Relaxed structures: Fm-3m Al(100) on R-3c NdAlO3(01-12)

13 cells of Al(100) on 4 of NdAlO3(01-12), with [05-1] along [01-1-1]; the film is strained by +4.9% and +4.0% in the plane and −4.2% along its normal. The learned potential PET-MAD placed the film on the substrate, for up to three pairs of terminations. DFT then relaxed up to 6 Å on each side of the interface, with the rest of the substrate held and the rest of the film rigid, and the same atoms of each slab alone.

The interface (Al118Nd40O120), relaxed in r2SCAN+rVV10:
278
Lattice="10.5525 0 0 0 10.6328 0 0 0 44.8" pbc="T T F"
O 5.146 0.335 7.005
O 10.422 0.335 7.005
O 5.146 5.652 7.005
O 10.422 5.652 7.005
Nd 5.147 2.441 7.274
Nd 10.423 2.441 7.274
Nd 5.147 7.758 7.274
Nd 10.423 7.758 7.274
O 1.159 3.875 8.79
O 3.82 3.905 8.781
O 6.435 3.875 8.79
O 9.096 3.905 8.781
Al 5.14 5.244 8.801
Al 10.416 5.244 8.801
O 1.159 9.191 8.79
O 3.82 9.221 8.781
O 6.435 9.191 8.79
O 9.096 9.221 8.781
Al 5.14 10.561 8.801
Al 10.416 10.561 8.801
O 1.202 1.379 9.066
O 3.838 1.403 9.072
O 6.478 1.379 9.066
O 9.115 1.403 9.072
Al 2.506 2.703 9.143
Al 7.782 2.703 9.143
O 1.202 6.695 9.066
O 3.838 6.719 9.072
O 6.478 6.695 9.066
O 9.115 6.719 9.072
Al 2.506 8.02 9.143
Al 7.782 8.02 9.143
Nd 2.489 0.046 10.762
Nd 7.765 0.046 10.762
O 5.16 5.121 10.811
O 10.436 5.121 10.811
Nd 2.489 5.363 10.762
Nd 7.765 5.363 10.762
O 5.16 10.437 10.811
O 10.436 10.437 10.811
Nd 5.133 2.658 10.88
Nd 10.409 2.658 10.88
O 2.519 2.876 10.923
O 7.795 2.876 10.923
Nd 5.133 7.974 10.88
Nd 10.409 7.974 10.88
O 2.519 8.192 10.923
O 7.795 8.192 10.923
O 3.74 1.217 12.589
O 9.017 1.217 12.589
O 1.109 1.426 12.602
O 6.385 1.426 12.602
O 3.74 6.533 12.589
O 9.017 6.533 12.589
O 1.109 6.743 12.602
O 6.385 6.743 12.602
Al 5.155 0 12.767
Al 10.431 0 12.767
Al 2.517 2.658 12.767
Al 7.793 2.658 12.767
Al 5.155 5.316 12.767
Al 10.431 5.316 12.767
Al 2.517 7.975 12.767
Al 7.793 7.975 12.767
O 3.962 3.862 12.943
O 9.239 3.862 12.943
O 1.324 4.113 12.943
O 6.601 4.113 12.943
O 3.962 9.178 12.943
O 9.239 9.178 12.943
O 1.324 9.429 12.943
O 6.601 9.429 12.943
Nd 2.537 0 14.639
Nd 7.814 0 14.639
O 5.175 0.251 14.639
O 10.452 0.251 14.639
O 2.537 2.408 14.639
O 7.814 2.408 14.639
Nd 5.175 2.658 14.639
Nd 10.452 2.658 14.639
Nd 2.537 5.316 14.639
Nd 7.814 5.316 14.639
O 5.175 5.567 14.639
O 10.452 5.567 14.639
O 2.537 7.724 14.639
O 7.814 7.724 14.639
Nd 5.175 7.975 14.639
Nd 10.452 7.975 14.639
O 1.112 3.862 16.335
O 6.388 3.862 16.335
O 3.75 4.113 16.335
O 9.026 4.113 16.335
O 1.112 9.178 16.335
O 6.388 9.178 16.335
O 3.75 9.429 16.335
O 9.026 9.429 16.335
Al 5.196 0 16.512
Al 10.472 0 16.512
Al 2.558 2.658 16.512
Al 7.834 2.658 16.512
Al 5.196 5.316 16.512
Al 10.472 5.316 16.512
Al 2.558 7.975 16.512
Al 7.834 7.975 16.512
O 1.365 1.204 16.688
O 6.641 1.204 16.688
O 4.003 1.454 16.688
O 9.279 1.454 16.688
O 1.365 6.52 16.688
O 6.641 6.52 16.688
O 4.003 6.771 16.688
O 9.279 6.771 16.688
Nd 2.578 0 18.384
Nd 7.854 0 18.384
Nd 5.216 2.658 18.384
Nd 10.492 2.658 18.384
O 2.578 2.909 18.384
O 7.854 2.909 18.384
O 5.216 5.066 18.384
O 10.492 5.066 18.384
Nd 2.578 5.316 18.384
Nd 7.854 5.316 18.384
Nd 5.216 7.975 18.384
Nd 10.492 7.975 18.384
O 2.578 8.225 18.384
O 7.854 8.225 18.384
O 5.216 10.382 18.384
O 10.492 10.382 18.384
O 3.791 1.204 20.08
O 9.067 1.204 20.08
O 1.152 1.454 20.08
O 6.429 1.454 20.08
O 3.791 6.52 20.08
O 9.067 6.52 20.08
O 1.152 6.771 20.08
O 6.429 6.771 20.08
Al 2.61 2.657 20.242
Al 7.873 2.656 20.242
Al 2.603 7.978 20.237
Al 7.876 7.979 20.236
Al 5.238 0.004 20.265
Al 5.24 5.311 20.27
Al 10.511 5.309 20.26
Al 10.51 10.625 20.26
O 9.323 3.849 20.42
O 4.049 3.859 20.441
O 4.046 9.186 20.431
O 9.324 9.178 20.423
O 1.413 9.443 20.45
O 6.687 9.447 20.45
O 1.417 4.114 20.461
O 6.694 4.12 20.464
O 2.614 2.376 22.089
O 7.884 2.382 22.095
Nd 0.012 2.645 22.062
Nd 5.286 2.655 22.138
O 10.492 5.516 22.135
O 2.607 7.755 22.078
O 7.88 7.768 22.079
Nd 0.006 7.951 22.103
Nd 5.278 7.969 22.123
O 5.224 0.237 22.174
O 10.496 0.214 22.167
Nd 2.67 5.31 22.235
Nd 7.9 5.312 22.246
O 5.235 5.534 22.172
Nd 2.675 10.586 22.208
Nd 7.897 10.594 22.227
O 1.288 3.901 23.809
Al 2.637 2.612 23.86
Al 7.895 2.599 23.872
O 6.561 3.933 23.899
O 9.218 3.911 23.853
O 3.94 3.969 23.91
Al 2.613 7.952 23.87
Al 7.886 7.965 23.865
O 1.266 9.244 23.899
O 3.934 9.275 23.88
O 6.552 9.269 23.862
Al 10.545 5.329 23.999
O 9.235 9.257 23.954
Al 0.001 10.628 24.029
Al 5.257 0.05 24.126
Al 5.269 5.371 24.114
O 1.288 6.699 24.057
O 3.962 6.742 24.128
O 6.566 6.736 24.119
O 9.215 6.705 24.059
O 1.307 1.351 24.21
O 6.565 1.403 24.176
O 9.25 1.36 24.221
O 3.988 1.452 24.184
Nd 10.54 2.76 25.548
Nd 10.47 7.827 25.644
Nd 5.245 8.039 25.643
Nd 5.263 2.76 25.693
O 0.03 5.187 25.825
O 5.352 5.227 26.002
O 5.218 10.416 25.979
O 0.201 10.172 26.338
Al 1.808 9.948 27.231
Al 0.545 5.233 27.5
Al 9.621 0.032 27.705
Al 5.243 5.504 27.736
Al 5.253 10.616 27.714
Al 7.568 1.708 27.78
Al 2.844 4.133 27.821
Al 2.747 7.361 27.838
Al 7.642 8.643 27.882
Al 2.778 1.524 27.998
Al 8.275 4.284 28.179
Al 0.044 2.639 28.564
Al 9.439 6.8 28.616
Al 5.16 8.086 29.16
Al 7.168 6.345 29.71
Al 6.038 3.78 29.801
Al 2.906 9.531 29.797
Al 0.645 0.44 29.887
Al 6.991 10.517 29.883
Al 4.56 1.42 29.967
Al 3.611 5.517 30.002
Al 1.23 7.147 30.014
Al 9.396 9.027 29.967
Al 8.479 2.281 30.177
Al 2.169 3.078 30.172
Al 10.203 4.708 30.186
Al 4.913 9.958 31.749
Al 8.058 4.361 31.845
Al 5.656 5.926 31.849
Al 9.604 6.83 31.752
Al 3.297 7.589 31.828
Al 7.277 8.376 31.758
Al 8.963 0.21 31.918
Al 2.519 0.974 31.871
Al 6.502 1.838 31.909
Al 0.057 2.567 31.86
Al 4.135 3.475 31.905
Al 1.658 5.154 31.948
Al 0.887 9.17 31.86
Al 0.429 0.609 33.754
Al 4.488 1.427 33.754
Al 8.546 2.245 33.754
Al 2.053 3.062 33.754
Al 6.111 3.88 33.754
Al 10.17 4.698 33.754
Al 3.676 5.516 33.754
Al 7.735 6.334 33.754
Al 1.241 7.152 33.754
Al 5.3 7.97 33.754
Al 9.358 8.788 33.754
Al 2.865 9.606 33.754
Al 6.923 10.424 33.754
Al 8.954 0.199 35.688
Al 2.461 1.017 35.688
Al 6.519 1.835 35.688
Al 0.025 2.653 35.688
Al 4.084 3.471 35.688
Al 8.143 4.289 35.688
Al 1.649 5.106 35.688
Al 5.708 5.924 35.688
Al 9.766 6.742 35.688
Al 3.272 7.56 35.688
Al 7.331 8.378 35.688
Al 0.837 9.196 35.688
Al 4.896 10.014 35.688
Al 0.43 0.607 37.642
Al 4.488 1.425 37.642
Al 8.547 2.243 37.642
Al 2.053 3.061 37.642
Al 6.112 3.879 37.642
Al 10.17 4.697 37.642
Al 3.676 5.515 37.642
Al 7.735 6.333 37.642
Al 1.241 7.151 37.642
Al 5.3 7.968 37.642
Al 9.359 8.786 37.642
Al 2.865 9.604 37.642
Al 6.923 10.422 37.642

The strained slab of Fm-3m Al(100) alone (Al78), relaxed in r2SCAN+rVV10:
78
Lattice="10.5525 0 0 0 10.6328 0 0 0 23.04" pbc="T T F"
Al 8.976 0.16 6.728
Al 2.482 0.978 6.728
Al 6.541 1.796 6.728
Al 0.047 2.614 6.728
Al 4.106 3.432 6.728
Al 8.164 4.25 6.728
Al 1.671 5.067 6.728
Al 5.729 5.885 6.728
Al 9.788 6.703 6.728
Al 3.294 7.521 6.728
Al 7.353 8.339 6.728
Al 0.859 9.157 6.728
Al 4.917 9.975 6.728
Al 0.453 0.569 8.664
Al 4.512 1.387 8.664
Al 8.57 2.205 8.664
Al 2.076 3.023 8.664
Al 6.135 3.841 8.664
Al 10.194 4.659 8.664
Al 3.7 5.476 8.664
Al 7.759 6.294 8.664
Al 1.265 7.112 8.664
Al 5.323 7.93 8.664
Al 9.382 8.748 8.664
Al 2.888 9.566 8.664
Al 6.947 10.384 8.664
Al 8.976 0.161 10.575
Al 2.482 0.979 10.575
Al 6.541 1.797 10.575
Al 0.047 2.615 10.575
Al 4.106 3.432 10.575
Al 8.164 4.25 10.575
Al 1.67 5.068 10.575
Al 5.729 5.886 10.575
Al 9.788 6.704 10.575
Al 3.294 7.522 10.575
Al 7.353 8.34 10.575
Al 0.859 9.158 10.575
Al 4.917 9.976 10.575
Al 0.453 0.57 12.493
Al 4.511 1.388 12.493
Al 8.57 2.206 12.493
Al 2.076 3.024 12.493
Al 6.135 3.842 12.493
Al 10.193 4.66 12.493
Al 3.699 5.478 12.493
Al 7.758 6.295 12.493
Al 1.264 7.113 12.493
Al 5.323 7.931 12.493
Al 9.382 8.749 12.493
Al 2.888 9.567 12.493
Al 6.946 10.385 12.493
Al 8.978 0.161 14.427
Al 2.484 0.978 14.427
Al 6.543 1.796 14.427
Al 0.049 2.614 14.427
Al 4.107 3.432 14.427
Al 8.166 4.25 14.427
Al 1.672 5.068 14.427
Al 5.731 5.886 14.427
Al 9.789 6.704 14.427
Al 3.296 7.522 14.427
Al 7.354 8.339 14.427
Al 0.861 9.157 14.427
Al 4.919 9.975 14.427
Al 0.453 0.569 16.381
Al 4.511 1.387 16.381
Al 8.57 2.205 16.381
Al 2.076 3.022 16.381
Al 6.135 3.84 16.381
Al 10.194 4.658 16.381
Al 3.7 5.476 16.381
Al 7.758 6.294 16.381
Al 1.264 7.112 16.381
Al 5.323 7.93 16.381
Al 9.382 8.748 16.381
Al 2.888 9.566 16.381
Al 6.947 10.384 16.381
